Relaxed structures: Ag9In4 with Ni on 7 of 36 Ag sites

The cell and atoms relaxed within their starting symmetry. The learned potential PET-MAD chose the sites of any additives.

The crystal (Ag29In16Ni7), relaxed in r2SCAN:
52
Lattice="9.7274 -0.01 0.053 -0.01 9.7778 -0.0348 0.0527 -0.0347 9.699" pbc="T T T"
In 3.32 3.191 0.14
In 6.439 6.451 0.169
Ag 1.128 1.098 1.086
Ag 8.597 8.719 1.11
Ni 5.073 4.619 1.463
Ag 1.799 8.097 1.644
Ag 7.993 1.747 1.711
Ag 5.075 1.673 1.835
Ag 7.991 4.584 1.848
Ag 1.495 4.947 1.779
Ag 4.704 8.356 1.794
Ag 6.491 6.556 3.115
In 9.405 6.789 3.097
Ag 3.21 3.24 3.204
In 2.964 0.428 3.341
In 0.234 2.839 3.34
In 3.69 6.061 3.254
In 6.705 9.684 3.336
Ag 9.675 -0.017 3.561
In 6.029 3.574 3.733
Ni 7.773 1.909 4.636
Ag 1.889 7.893 4.555
Ag 4.857 8.214 4.84
Ni 4.945 1.433 4.901
Ag 1.545 4.854 4.888
Ag 8.313 4.859 4.884
Ni 1.88 1.944 5.217
Ag 7.822 7.918 5.247
In 5.961 5.856 6.149
In 3.775 3.459 6.191
Ag 0.172 9.722 6.185
Ni 6.437 3.229 6.448
In 3.251 0.008 6.509
In 9.34 2.773 6.536
Ag 3.231 6.52 6.601
In 0.311 6.761 6.607
In 6.743 0.563 6.657
Ag 8.082 4.993 7.828
Ag 5.151 8.095 7.821
Ni 4.751 1.79 7.88
Ag 1.676 4.606 7.859
Ag 1.782 1.767 8.007
Ag 8.005 8.034 8.071
Ni 4.885 4.743 8.273
Ag 1.187 8.657 8.625
Ag 8.851 0.916 8.75
In 6.591 3.042 9.275
Ag 3.546 0.079 9.565
Ag 6.351 0.063 9.628
In 3.326 6.423 9.562
Ag 9.711 3.382 9.698
Ag 9.717 6.29 9.72
